Relaxed crystal structures

Zr2GeAs3 (P-4m2), relaxed in vdW-DF-cx:
{"group": "P-4m2", "cell": {"a": 3.694, "c": 8.193}, "sites": [["Zr", "2g", 0, 0.5, 0.2675], ["Ge", "1a", 0, 0, 0], ["As", "1b", 0.5, 0.5, 0], ["As", "2g", 0, 0.5, 0.6164]]}

Cs2GeAs2 (Ibam), relaxed in vdW-DF-cx:
{"group": "Ibam", "cell": {"a": 7.531, "b": 14.441, "c": 6.605}, "sites": [["Cs", "8j", 0.1674, 0.3557, 0], ["Ge", "4a", 0, 0, 0.25], ["As", "8j", 0.1619, 0.0957, 0]]}

CdZnGe2As4 (I-4), relaxed in vdW-DF-cx:
{"group": "I-4", "cell": {"a": 5.806, "c": 11.295}, "sites": [["Cd", "2a", 0, 0, 0], ["Zn", "2c", 0, 0.5, 0.25], ["Ge", "2b", 0, 0, 0.5], ["Ge", "2d", 0, 0.5, 0.75], ["As", "8g", 0.2376, 0.2387, 0.6297]]}

CuGe2As3 (Cc), relaxed in vdW-DF-cx:
{"group": "Cc", "cell": {"a": 6.852, "b": 11.887, "c": 6.864, "beta": 109.3}, "sites": [["Cu", "4a", 0, 0.0845, 0], ["Ge", "4a", 0.0014, 0.2483, 0.511], ["Ge", "4a", 0.0216, 0.4184, 0.0125], ["As", "4a", 0.3641, 0.0821, 0.1294], ["As", "4a", 0.3861, 0.2541, 0.6264], ["As", "4a", 0.3966, 0.4242, 0.1409]]}

Pr2GeAs (Cmcm), relaxed in vdW-DF-cx:
{"group": "Cmcm", "cell": {"a": 4.377, "b": 23.387, "c": 4.13}, "sites": [["Pr", "4c", 0, 0.0652, 0.25], ["Pr", "4c", 0, 0.3139, 0.25], ["Ge", "4c", 0, 0.4609, 0.25], ["As", "4c", 0, 0.1883, 0.25]]}
